Relaxed structures from a DFT study of interstitial H in amorphous In-Ga-Zn oxide (In:Ga:Zn = 4:1:1)

They can include metastable forms and reference structures, such as a clean host or a free molecule. Learned potentials proposed many of the starting structures, and made any amorphous part.

A periodic cell (Ga12HIn48O102Zn12, charge +1), relaxed in HSE06:
175
Lattice="13.1745 0 0 0 13.1745 0 0 0 13.1745" pbc="T T T"
O 7.057 9.475 0.088
In 7.659 0.377 0.247
In 10.311 3.829 0.237
Zn 3.649 8.699 0.328
In 5.672 11.055 0.316
O 1.211 12.711 0.431
Ga 2.898 0.2 0.464
Ga 10.951 7.195 0.51
O 7.788 6.563 0.575
O 1.377 3.459 0.805
O 4.906 7.152 0.839
O 12.743 7.236 0.774
Ga 6.609 7.932 0.902
Ga 10.743 10.7 0.868
O 6.231 1.813 1.145
In 0.548 5.434 1.218
O 12.648 10.382 1.163
O 8.965 1.571 1.307
Zn 12.959 2.532 1.341
O 2.118 9.72 1.268
O 4.067 12.227 1.35
O 3.489 1.669 1.42
O 11.241 12.456 1.401
O 3.853 4.711 1.564
O 6.969 12.245 1.745
O 11.977 4.303 1.768
O 4.807 9.752 1.857
O 9.213 4.296 1.955
In 0.045 12.368 2.107
Zn 5.335 0.345 2.215
In 7.608 2.99 2.219
Ga 2.879 3.214 2.192
O 10.161 7.26 2.167
In 0.445 8.65 2.152
O 9.683 10.206 2.329
O 1.577 6.752 2.382
Ga 3.237 10.838 2.379
In 10.451 0.792 2.508
In 5.141 5.944 2.6
In 8.413 6.251 2.602
O 12.637 1.19 2.71
O 6.801 7.731 2.761
Zn 8.299 11.46 2.993
O 1.816 12.021 3.149
O 6.819 4.892 3.17
Ga 10.303 8.748 3.283
O 1.501 3.246 3.489
In 10.783 4.244 3.525
O 12.091 8.823 3.579
In 5.567 9.232 3.732
O 4.151 3.263 3.846
O 4.249 7.433 3.793
O 10.178 2.289 3.933
Ga 2.353 7.122 3.948
O 4.897 0.403 4.092
O 9.555 12.758 4.064
O 7.169 2.375 4.17
O 1.553 8.743 4.179
O 3.95 10.799 4.197
O 6.989 10.756 4.342
O 9.377 5.505 4.452
In 13.148 2.077 4.555
Ga 5.373 2.151 4.621
O 9.23 8.366 4.699
In 2.773 12.863 4.798
O 12.317 3.956 4.901
In 2.6 3.818 5.141
O 2.747 5.855 5.172
In 8.841 1.377 5.252
In 7.696 4.641 5.349
Zn 2.485 9.944 5.331
Zn 12.677 8.629 5.388
In 5.829 12.113 5.514
O 12.533 0.339 5.585
O 1.799 1.384 5.699
In 4.694 6.729 5.747
O 6.077 8.43 5.721
In 10.893 12.153 5.667
In 7.995 9.546 5.873
O 5.876 5.147 6.132
Zn 9.761 7.02 6.106
O 11.821 10.373 6.213
O 1.667 11.605 6.227
O 7.244 0.33 6.254
Zn 12.247 5.213 6.31
O 5.19 2.358 6.441
O 11.731 7.138 6.383
O 4.156 12.938 6.493
O 8.39 3.041 6.559
O 9.272 11.057 6.59
O 9.912 0.461 6.898
O 0.982 8.66 6.897
O 3.707 9.829 6.913
Ga 0.514 0.549 7.116
O 2.695 3.664 7.15
O 8.472 5.782 7.121
O 6.618 10.841 7.23
O 3.701 7.212 7.431
In 3.463 1.781 7.466
O 0.622 5.498 7.535
O 9.064 8.505 7.486
In 0.256 10.566 7.532
In 6.832 2.058 7.624
In 5.52 9.091 7.718
In 3.176 11.718 7.816
In 8.17 12.37 7.834
O 12.785 2.012 7.934
O 11.346 4.704 8.003
Zn 6.315 5.437 8.015
Ga 2.603 8.623 8.033
In 9.377 4.267 8.22
In 12.944 7.332 8.219
In 10.329 10.037 8.172
O 12.703 12.442 8.233
O 2.04 0.432 8.306
In 2.654 5.483 8.271
In 11.022 1.038 8.52
O 6.481 7.367 8.589
In 13.116 3.886 8.814
O 12.182 9.338 8.826
O 1.986 10.272 8.876
O 6.951 3.677 9.022
O 7.112 0.575 9.109
O 9.612 2.438 9.212
O 4.588 5.345 9.167
O 1.778 7.353 9.183
In 8.525 7.476 9.19
O 9.74 11.888 9.208
O 4.185 1.867 9.464
O 4.414 8.996 9.506
O 4.123 12.169 9.665
O 1.701 4.376 9.843
O 9.25 5.657 9.973
Zn 13.104 12.201 10.118
O 9.778 9.092 10.164
In 5.109 3.695 10.316
O 12.413 6.967 10.341
In 5.223 7.191 10.343
In 2.489 0.628 10.396
In 5.495 0.316 10.54
O 11.663 0.582 10.514
In 8.127 2.473 10.618
In 3.274 10.449 10.576
O 12.146 3.775 10.734
Zn 11.135 5.513 10.721
In 11.862 8.988 10.951
O 1.635 11.928 11.012
H 8.084 0.014 11.061
O 7.539 7.703 11.09
In 1.4 7.16 11.195
In 10.331 12.225 11.182
O 0.978 1.816 11.29
Ga 12.303 2.066 11.414
O 6.198 2.159 11.398
O 12.095 11.094 11.403
O 8.756 0.552 11.514
O 5.869 5.469 11.544
O 0.756 9.051 11.648
O 3.541 7.359 11.711
In 1.723 3.683 11.795
In 8.008 5.722 11.868
O 3.814 3.662 12.027
In 8.693 9.275 12
O 3.762 0.673 12.066
O 6.455 12.439 12.091
O 8.617 3.73 12.173
O 4.061 10.238 12.393
O 1.639 5.647 12.559
O 10.446 5.795 12.599
In 0.837 10.804 12.716
O 9.444 11.196 12.721
In 4.011 5.621 12.812
O 10.621 8.824 12.845
Zn 4.802 2.244 13.014
O 11.615 2.231 13.095

A periodic cell (Ga12HIn48O102Zn12, charge +1), relaxed in r2SCAN:
175
Lattice="13.1745 0 0 0 13.1745 0 0 0 13.1745" pbc="T T T"
In 7.604 0.539 0.179
In 10.275 3.835 0.239
In 5.589 11.055 0.325
Zn 3.683 8.632 0.385
O 1.266 12.676 0.421
Ga 2.934 0.188 0.477
O 7.933 6.772 0.483
Ga 10.925 7.242 0.512
O 1.246 3.426 0.727
O 12.737 7.304 0.723
Ga 6.525 7.895 0.939
Ga 10.919 10.579 0.861
O 4.898 6.985 1.005
O 6.176 1.895 1.167
In 0.497 5.46 1.169
O 12.78 10.371 1.19
O 11.174 12.407 1.175
Zn 12.867 2.502 1.329
O 3.456 1.668 1.433
O 8.914 1.667 1.409
O 2.162 9.62 1.401
O 4.092 12.238 1.42
O 3.581 4.672 1.505
O 11.96 4.3 1.75
O 6.981 12.301 1.685
O 4.783 9.718 1.84
Ga 2.652 3.17 2.049
O 9.21 4.396 1.97
In 0.038 12.336 2.046
Zn 5.386 0.372 2.236
In 7.572 3.104 2.203
O 10.257 7.252 2.22
In 0.439 8.626 2.23
O 9.71 10.227 2.257
In 10.441 0.756 2.408
Ga 3.251 10.835 2.443
O 1.458 6.699 2.489
In 8.405 6.37 2.597
O 12.608 1.107 2.657
O 7.007 7.987 2.723
In 4.88 5.585 2.767
Zn 8.301 11.484 2.921
O 6.812 4.995 3.107
O 1.817 12.002 3.159
Ga 10.303 8.791 3.281
O 1.462 3.135 3.469
In 10.778 4.302 3.52
O 12.087 8.937 3.629
In 5.597 9.208 3.716
O 4.276 7.371 3.778
O 4.253 3.536 3.865
O 10.393 2.262 3.962
Ga 2.358 7.125 3.988
O 9.565 12.761 3.986
O 4.882 0.549 4.079
O 7.21 2.523 4.201
O 1.598 8.765 4.205
O 4.016 10.837 4.221
O 6.998 10.803 4.28
O 9.375 5.56 4.468
In 12.974 2.068 4.556
Ga 5.39 2.288 4.623
O 9.237 8.381 4.68
In 2.733 12.942 4.789
O 12.368 4.05 4.875
In 2.525 3.791 5.12
In 8.887 1.417 5.203
O 2.746 5.841 5.198
Zn 2.506 9.999 5.322
In 7.728 4.664 5.37
Zn 12.645 8.666 5.437
In 5.812 12.154 5.449
O 12.565 0.279 5.568
In 10.887 12.136 5.617
O 1.773 1.444 5.698
O 6.085 8.439 5.702
In 4.719 6.739 5.766
In 7.981 9.58 5.823
O 5.897 5.138 6.137
Zn 9.768 7.041 6.082
O 7.25 0.377 6.185
O 1.669 11.622 6.232
Zn 12.247 5.252 6.32
O 11.81 10.375 6.264
O 5.196 2.418 6.447
O 11.715 7.168 6.402
O 9.261 11.075 6.523
O 4.151 12.983 6.465
O 8.45 3.063 6.567
O 9.928 0.476 6.824
O 0.936 8.67 6.901
O 3.717 9.822 6.904
Ga 0.529 0.556 7.123
O 2.687 3.681 7.141
O 8.539 5.817 7.174
O 6.593 10.885 7.183
O 3.708 7.231 7.45
O 9.035 8.54 7.435
In 3.479 1.808 7.484
O 0.625 5.536 7.534
In 6.856 2.081 7.607
In 0.251 10.609 7.588
In 5.543 9.105 7.725
O 12.758 2.034 7.846
In 3.202 11.734 7.797
In 8.159 12.392 7.771
O 11.362 4.757 8.032
Zn 6.252 5.377 8.04
Ga 2.546 8.611 7.952
In 10.308 10.038 8.16
O 2.055 0.444 8.3
In 9.398 4.228 8.254
In 2.656 5.493 8.272
In 12.912 7.34 8.266
O 12.715 12.474 8.294
In 11.04 0.953 8.491
O 6.451 7.313 8.491
In 13.117 3.871 8.791
O 12.177 9.37 8.858
O 2.024 10.241 8.855
O 6.959 3.691 9.027
In 8.529 7.341 9.046
O 7.142 0.604 9.083
O 9.754 11.927 9.113
O 9.66 2.392 9.21
O 4.574 5.344 9.217
O 1.796 7.378 9.206
O 4.217 1.852 9.478
O 4.617 9.062 9.613
O 4.13 12.166 9.663
O 1.718 4.334 9.795
O 9.284 5.592 9.998
O 9.753 8.922 10.147
In 5.135 3.664 10.347
Zn 12.969 12.186 10.294
In 2.472 0.582 10.41
O 12.416 7 10.391
In 5.288 7.192 10.366
In 5.551 0.29 10.519
O 11.655 0.586 10.503
In 3.307 10.417 10.532
In 8.196 2.321 10.657
Zn 11.158 5.522 10.726
O 12.211 3.801 10.785
O 7.452 7.559 10.938
In 11.803 9.059 10.969
O 1.571 11.894 10.977
In 10.102 12.358 11.15
In 1.38 7.229 11.224
O 0.953 1.777 11.297
Ga 12.269 2.053 11.419
O 6.22 2.11 11.451
O 11.766 11.128 11.48
O 5.841 5.422 11.609
In 1.662 3.682 11.743
O 0.691 9.114 11.657
O 8.916 0.73 11.775
O 3.567 7.454 11.803
In 7.999 5.677 11.86
In 8.54 9.055 11.932
O 3.768 3.639 12.021
O 3.786 0.639 12.075
H 7.892 11.531 12.121
O 6.432 12.359 12.091
O 8.566 3.709 12.213
O 8.792 11.118 12.264
O 1.636 5.662 12.537
O 3.641 10.383 12.521
O 10.45 5.839 12.597
In 3.985 5.616 12.808
In 1.264 10.701 12.82
O 10.528 8.968 12.935
Zn 4.762 2.25 13.004
O 6.731 9.344 13.023
O 11.551 2.203 13.098

A periodic cell (Ga12HIn48O102Zn12, charge +1), relaxed in HSE06:
175
Lattice="13.1745 0 0 0 13.1745 0 0 0 13.1745" pbc="T T T"
In 7.617 0.484 0.195
In 10.296 3.896 0.219
In 5.603 11.037 0.331
Zn 3.694 8.629 0.392
O 1.296 12.658 0.423
Ga 2.957 0.185 0.466
O 7.911 6.724 0.478
Ga 10.923 7.28 0.522
O 1.232 3.456 0.724
O 12.725 7.328 0.759
Ga 6.537 7.879 0.943
Ga 10.954 10.572 0.925
O 4.906 6.98 0.997
O 6.196 1.864 1.153
In 0.487 5.489 1.156
O 12.81 10.384 1.218
O 11.201 12.401 1.232
Zn 12.843 2.534 1.328
O 8.897 1.576 1.45
O 3.451 1.682 1.402
O 2.175 9.63 1.406
O 4.105 12.232 1.41
O 3.605 4.664 1.499
O 6.987 12.259 1.686
O 11.963 4.335 1.759
O 4.798 9.715 1.843
Ga 2.639 3.177 2.01
O 9.222 4.345 1.953
In 0.068 12.363 2.041
Zn 5.408 0.35 2.24
In 7.598 3.049 2.214
O 10.209 7.263 2.205
In 0.456 8.634 2.246
O 9.734 10.226 2.298
Ga 3.263 10.838 2.446
In 10.448 0.741 2.454
O 1.489 6.709 2.452
In 8.399 6.315 2.567
O 12.617 1.13 2.664
O 7.014 7.953 2.726
In 4.911 5.562 2.755
Zn 8.309 11.476 2.952
O 6.824 4.951 3.062
O 1.835 12.027 3.161
Ga 10.295 8.765 3.301
O 1.52 3.123 3.481
In 10.774 4.266 3.521
O 12.085 8.877 3.628
In 5.615 9.192 3.71
O 4.307 7.337 3.768
O 4.309 3.55 3.887
O 10.335 2.258 3.958
Ga 2.384 7.122 3.952
O 9.578 12.753 4.023
O 4.904 0.539 4.083
O 7.221 2.505 4.209
O 1.621 8.752 4.195
O 4.017 10.811 4.213
O 6.992 10.791 4.3
O 9.366 5.532 4.438
In 13.05 2.065 4.557
Ga 5.411 2.274 4.638
O 9.247 8.393 4.72
In 2.736 12.927 4.805
O 12.363 4.013 4.864
In 2.592 3.814 5.1
In 8.883 1.413 5.226
O 2.745 5.854 5.181
Zn 2.515 9.989 5.326
In 7.744 4.667 5.385
Zn 12.622 8.669 5.45
In 5.821 12.152 5.461
O 12.554 0.308 5.584
O 1.776 1.422 5.704
O 6.072 8.446 5.706
In 10.89 12.15 5.65
In 4.712 6.746 5.766
In 7.979 9.585 5.842
O 5.914 5.165 6.119
Zn 9.769 7.051 6.105
O 7.258 0.365 6.196
O 1.673 11.608 6.235
Zn 12.255 5.235 6.312
O 11.82 10.395 6.26
O 11.719 7.157 6.419
O 5.202 2.384 6.462
O 9.265 11.074 6.539
O 4.148 12.956 6.455
O 8.433 3.062 6.577
O 9.929 0.48 6.851
O 0.932 8.681 6.914
O 3.715 9.818 6.924
Ga 0.522 0.559 7.136
O 2.712 3.691 7.112
O 8.553 5.817 7.163
O 6.597 10.872 7.188
O 3.683 7.218 7.438
In 3.471 1.817 7.487
O 9.019 8.552 7.465
In 6.86 2.078 7.624
O 0.608 5.538 7.556
In 0.249 10.613 7.589
In 5.539 9.107 7.726
In 3.192 11.734 7.796
In 8.15 12.384 7.779
O 12.772 2.032 7.883
O 11.345 4.69 7.987
Zn 6.224 5.375 8.034
Ga 2.545 8.613 7.961
In 10.296 10.041 8.174
O 2.063 0.447 8.297
In 9.383 4.237 8.259
In 2.638 5.486 8.271
In 12.92 7.355 8.262
O 12.721 12.473 8.293
In 11.034 1.012 8.49
O 6.441 7.314 8.497
In 13.099 3.882 8.799
O 12.164 9.382 8.848
O 2.029 10.245 8.864
O 6.927 3.699 9.015
O 7.112 0.586 9.072
In 8.511 7.353 9.059
O 9.713 11.895 9.118
O 9.603 2.396 9.203
O 4.549 5.348 9.216
O 1.794 7.378 9.212
O 4.191 1.86 9.478
O 4.612 9.057 9.61
O 4.136 12.171 9.648
O 1.71 4.306 9.779
O 9.273 5.612 9.986
O 9.761 8.906 10.165
In 5.116 3.669 10.331
Zn 12.96 12.198 10.292
In 2.458 0.592 10.408
O 12.414 7.027 10.371
In 5.271 7.189 10.355
In 5.54 0.302 10.516
O 11.629 0.614 10.49
In 3.33 10.44 10.521
In 8.192 2.33 10.689
Zn 11.151 5.559 10.726
O 12.175 3.812 10.757
O 7.446 7.574 10.943
In 11.8 9.083 10.958
O 1.572 11.907 10.978
In 10.081 12.364 11.123
In 1.378 7.252 11.222
O 0.945 1.801 11.294
O 6.207 2.132 11.418
Ga 12.261 2.076 11.408
O 11.741 11.146 11.442
O 5.829 5.436 11.585
In 1.673 3.694 11.735
O 0.665 9.116 11.684
O 8.892 0.722 11.775
In 7.966 5.683 11.841
O 3.559 7.438 11.803
In 8.541 9.074 11.921
O 3.769 3.658 12.017
H 7.833 11.544 12.028
O 3.777 0.648 12.055
O 6.394 12.368 12.098
O 8.594 3.743 12.191
O 8.728 11.135 12.174
O 1.603 5.67 12.514
O 3.642 10.37 12.505
O 10.478 5.876 12.599
In 3.99 5.621 12.808
In 1.294 10.694 12.823
Zn 4.775 2.249 12.994
O 10.523 9.007 12.954
O 6.755 9.336 13.046
O 11.544 2.257 13.081

A periodic cell (Ga12HIn48O102Zn12, charge +1), relaxed in r2SCAN:
175
Lattice="13.1745 0 0 0 13.1745 0 0 0 13.1745" pbc="T T T"
O 6.981 9.452 0.027
In 7.642 0.4 0.141
In 10.278 3.749 0.251
Zn 3.605 8.671 0.321
In 5.63 11.019 0.37
Ga 10.951 7.153 0.487
O 1.112 12.738 0.46
O 7.838 6.613 0.558
Ga 2.768 0.208 0.712
O 12.758 7.221 0.719
O 1.374 3.432 0.803
O 4.88 7.14 0.84
Ga 10.689 10.662 0.804
Ga 6.584 7.915 0.885
O 6.2 1.823 1.148
In 0.535 5.407 1.225
O 12.604 10.344 1.152
O 8.931 1.641 1.312
Zn 12.974 2.489 1.342
O 2.085 9.707 1.28
O 11.177 12.425 1.342
O 4.031 12.23 1.434
O 3.466 1.689 1.499
O 3.846 4.69 1.552
O 6.98 12.26 1.693
O 11.976 4.259 1.761
O 4.76 9.726 1.878
O 9.21 4.336 1.975
In 0.424 8.625 2.145
In 13.131 12.294 2.143
Zn 5.386 0.328 2.223
In 7.573 3.039 2.193
Ga 2.849 3.244 2.237
O 10.232 7.22 2.182
O 9.647 10.171 2.292
In 10.438 0.811 2.432
O 1.544 6.726 2.422
Ga 3.2 10.805 2.413
In 5.105 5.941 2.614
In 8.421 6.3 2.617
O 12.629 1.146 2.695
O 6.785 7.744 2.748
Zn 8.306 11.466 2.947
O 1.788 12.024 3.136
O 6.813 4.924 3.171
Ga 10.311 8.747 3.262
O 1.436 3.273 3.489
In 10.79 4.281 3.521
O 12.092 8.867 3.592
In 5.556 9.226 3.744
O 4.218 7.438 3.808
O 10.302 2.277 3.944
O 4.109 3.314 3.875
Ga 2.324 7.114 3.989
O 9.553 12.757 4
O 4.891 0.433 4.083
O 7.166 2.425 4.169
O 1.549 8.758 4.18
O 3.94 10.825 4.224
O 6.99 10.764 4.297
In 13.055 2.079 4.549
O 9.392 5.536 4.477
Ga 5.357 2.191 4.604
O 9.206 8.326 4.645
In 2.769 12.878 4.789
O 12.322 4.001 4.923
In 8.871 1.387 5.193
In 2.51 3.797 5.186
O 2.726 5.848 5.218
In 7.704 4.652 5.34
Zn 2.475 9.944 5.345
Zn 12.691 8.63 5.392
In 5.83 12.123 5.487
O 12.568 0.291 5.553
In 10.908 12.131 5.599
O 1.804 1.413 5.689
O 6.086 8.415 5.711
In 4.696 6.707 5.753
In 7.995 9.535 5.83
O 5.881 5.12 6.147
Zn 9.769 7.012 6.082
O 7.258 0.353 6.187
O 11.832 10.353 6.215
O 1.673 11.616 6.231
Zn 12.233 5.226 6.339
O 5.188 2.389 6.428
O 11.731 7.15 6.379
O 8.469 3.061 6.523
O 9.288 11.043 6.509
O 4.173 12.957 6.507
O 9.938 0.457 6.831
O 0.993 8.656 6.884
O 3.718 9.825 6.905
Ga 0.534 0.54 7.099
O 2.678 3.65 7.203
O 8.492 5.799 7.156
O 6.625 10.861 7.206
O 9.073 8.506 7.436
In 3.48 1.769 7.468
In 6.879 2.113 7.549
O 0.643 5.497 7.521
O 3.737 7.224 7.457
In 0.262 10.571 7.547
In 5.538 9.088 7.719
In 8.225 12.38 7.748
In 3.199 11.712 7.822
O 12.783 2.017 7.872
Zn 6.324 5.418 8.029
Ga 2.596 8.614 8.011
O 11.369 4.775 8.08
In 10.341 10.034 8.141
In 9.39 4.253 8.248
In 12.937 7.314 8.236
O 12.705 12.45 8.233
O 2.046 0.418 8.3
In 2.677 5.492 8.29
In 11.04 0.968 8.499
O 6.486 7.35 8.557
In 13.145 3.865 8.806
O 12.196 9.326 8.83
O 1.999 10.26 8.87
O 7.219 0.621 9
O 6.991 3.685 8.998
In 8.544 7.427 9.129
O 9.798 11.918 9.14
O 9.68 2.419 9.205
O 4.612 5.334 9.189
O 1.783 7.361 9.186
O 4.195 1.819 9.494
O 4.48 9.029 9.542
O 4.115 12.178 9.715
O 1.712 4.406 9.861
O 9.281 5.638 9.996
O 9.761 9.058 10.121
Zn 13.039 12.203 10.152
In 5.66 0.31 10.32
In 5.168 3.682 10.337
In 2.519 0.573 10.396
O 12.423 6.958 10.377
In 5.275 7.205 10.367
O 11.687 0.566 10.507
In 3.232 10.396 10.6
In 8.216 2.322 10.655
Zn 11.168 5.473 10.725
O 12.237 3.757 10.786
O 7.507 7.661 11.047
In 11.843 9.002 10.953
O 1.599 11.92 11.008
In 1.384 7.152 11.207
In 10.19 12.299 11.194
O 1.027 1.763 11.31
Ga 12.33 2.02 11.43
O 6.203 2.11 11.378
O 12.006 11.108 11.432
O 8.812 0.597 11.643
O 5.87 5.44 11.585
O 0.78 9.083 11.607
O 3.542 7.381 11.708
In 1.691 3.674 11.795
In 8.038 5.692 11.867
O 3.806 3.602 12.026
In 8.658 9.227 11.961
O 8.58 3.693 12.192
O 6.045 12.58 12.19
O 3.716 0.57 12.25
H 4.517 13.126 12.311
O 3.961 10.269 12.453
O 1.676 5.644 12.585
O 10.446 5.74 12.596
In 0.808 10.815 12.72
O 9.347 11.13 12.697
In 3.992 5.604 12.796
O 10.597 8.788 12.833
O 11.628 2.169 13.113
Zn 4.804 2.299 13.071

A periodic cell (Ga12HIn48O102Zn12, charge +1), relaxed in HSE06:
175
Lattice="13.1745 0 0 0 13.1745 0 0 0 13.1745" pbc="T T T"
O 7.003 9.449 0.029
In 7.64 0.383 0.145
In 10.29 3.788 0.233
Zn 3.612 8.679 0.334
In 5.643 11.01 0.359
O 7.807 6.577 0.546
Ga 10.951 7.17 0.49
O 1.131 12.724 0.459
Ga 2.783 0.201 0.707
O 12.747 7.229 0.75
O 1.368 3.464 0.81
O 4.892 7.14 0.838
Ga 10.702 10.684 0.823
Ga 6.595 7.913 0.882
O 6.209 1.807 1.148
In 0.534 5.427 1.214
O 12.616 10.365 1.151
O 8.919 1.58 1.331
Zn 12.957 2.524 1.35
O 2.095 9.704 1.299
O 4.038 12.225 1.429
O 11.198 12.434 1.388
O 3.452 1.704 1.465
O 3.857 4.704 1.559
O 6.987 12.235 1.681
O 11.973 4.293 1.77
O 4.785 9.733 1.875
O 9.208 4.298 1.952
In 0.427 8.634 2.147
In 13.152 12.324 2.139
Zn 5.412 0.297 2.23
In 7.596 2.99 2.215
Ga 2.856 3.251 2.228
O 10.176 7.245 2.154
O 9.661 10.183 2.301
O 1.559 6.737 2.394
Ga 3.207 10.805 2.411
In 10.432 0.802 2.466
In 5.136 5.943 2.603
In 8.416 6.251 2.579
O 12.626 1.172 2.706
O 6.796 7.728 2.741
Zn 8.308 11.463 2.966
O 1.796 12.049 3.136
O 6.82 4.9 3.169
Ga 10.3 8.743 3.261
O 1.473 3.267 3.509
In 10.784 4.253 3.52
O 12.085 8.83 3.573
In 5.565 9.219 3.738
O 4.239 7.425 3.8
O 10.222 2.285 3.925
O 4.13 3.278 3.864
Ga 2.339 7.109 3.959
O 9.564 12.754 4.034
O 4.897 0.397 4.089
O 7.157 2.363 4.155
O 1.534 8.727 4.201
O 3.919 10.785 4.211
O 6.981 10.763 4.316
O 9.389 5.528 4.436
In 13.116 2.076 4.553
Ga 5.363 2.155 4.607
O 9.228 8.362 4.678
In 2.776 12.852 4.802
O 12.306 3.961 4.917
In 8.86 1.383 5.211
In 2.575 3.807 5.172
O 2.744 5.847 5.186
In 7.719 4.69 5.354
Zn 12.688 8.634 5.383
Zn 2.475 9.922 5.356
In 5.845 12.123 5.513
O 12.558 0.319 5.568
In 10.913 12.144 5.631
O 1.814 1.385 5.696
O 6.078 8.428 5.715
In 4.688 6.725 5.755
In 7.998 9.548 5.847
O 5.889 5.152 6.133
Zn 9.783 7.038 6.094
O 7.268 0.342 6.208
O 11.851 10.373 6.199
O 1.678 11.599 6.237
Zn 12.243 5.211 6.33
O 5.187 2.351 6.432
O 11.748 7.144 6.386
O 8.437 3.07 6.511
O 9.298 11.046 6.537
O 4.172 12.927 6.506
O 9.939 0.463 6.857
O 0.996 8.665 6.913
O 3.72 9.817 6.926
Ga 0.532 0.539 7.105
O 8.517 5.803 7.126
O 2.709 3.654 7.177
O 6.635 10.85 7.216
In 3.474 1.769 7.473
O 0.632 5.496 7.542
O 3.71 7.203 7.45
O 9.056 8.518 7.462
In 0.259 10.568 7.548
In 6.878 2.116 7.556
In 5.54 9.092 7.722
In 3.186 11.706 7.822
In 8.229 12.382 7.766
O 12.8 2.013 7.902
O 11.355 4.715 8.038
Zn 6.281 5.415 8.029
Ga 2.605 8.612 8.035
In 9.376 4.269 8.242
In 12.949 7.328 8.229
In 10.325 10.035 8.164
O 12.713 12.446 8.227
O 2.054 0.418 8.3
In 2.659 5.478 8.297
In 11.04 1.031 8.495
O 6.475 7.347 8.567
In 13.128 3.872 8.812
O 12.18 9.338 8.823
O 2.008 10.262 8.888
O 7.192 0.615 8.991
O 6.954 3.695 8.982
In 8.526 7.446 9.146
O 9.623 2.425 9.181
O 4.583 5.332 9.201
O 1.785 7.352 9.199
O 9.759 11.886 9.164
O 4.179 1.819 9.501
O 4.473 9.019 9.535
O 4.122 12.187 9.704
O 1.711 4.352 9.844
O 9.268 5.656 9.976
O 9.759 9.057 10.133
Zn 13.031 12.218 10.143
In 5.655 0.32 10.323
In 5.159 3.685 10.335
In 2.512 0.582 10.393
O 12.418 6.974 10.35
In 5.251 7.198 10.359
O 11.665 0.59 10.494
In 3.266 10.427 10.593
In 8.216 2.319 10.671
Zn 11.159 5.497 10.721
O 12.201 3.758 10.756
In 11.833 9.009 10.944
O 1.601 11.93 11.005
O 7.515 7.669 11.055
In 1.382 7.177 11.21
In 10.183 12.307 11.184
O 1.025 1.777 11.316
Ga 12.328 2.037 11.422
O 6.202 2.123 11.359
O 12.005 11.122 11.417
O 8.796 0.59 11.644
O 5.861 5.452 11.567
O 0.736 9.076 11.638
O 3.537 7.368 11.713
In 1.709 3.679 11.794
In 8.015 5.695 11.848
O 3.814 3.62 12.032
In 8.676 9.233 11.969
O 3.718 0.56 12.24
O 8.609 3.716 12.157
O 6.043 12.581 12.185
H 4.516 13.124 12.301
O 3.99 10.253 12.435
O 1.651 5.646 12.557
O 10.462 5.757 12.595
In 0.774 10.831 12.699
O 9.382 11.134 12.696
In 3.996 5.612 12.802
O 10.605 8.79 12.82
O 11.63 2.215 13.1
Zn 4.806 2.293 13.076
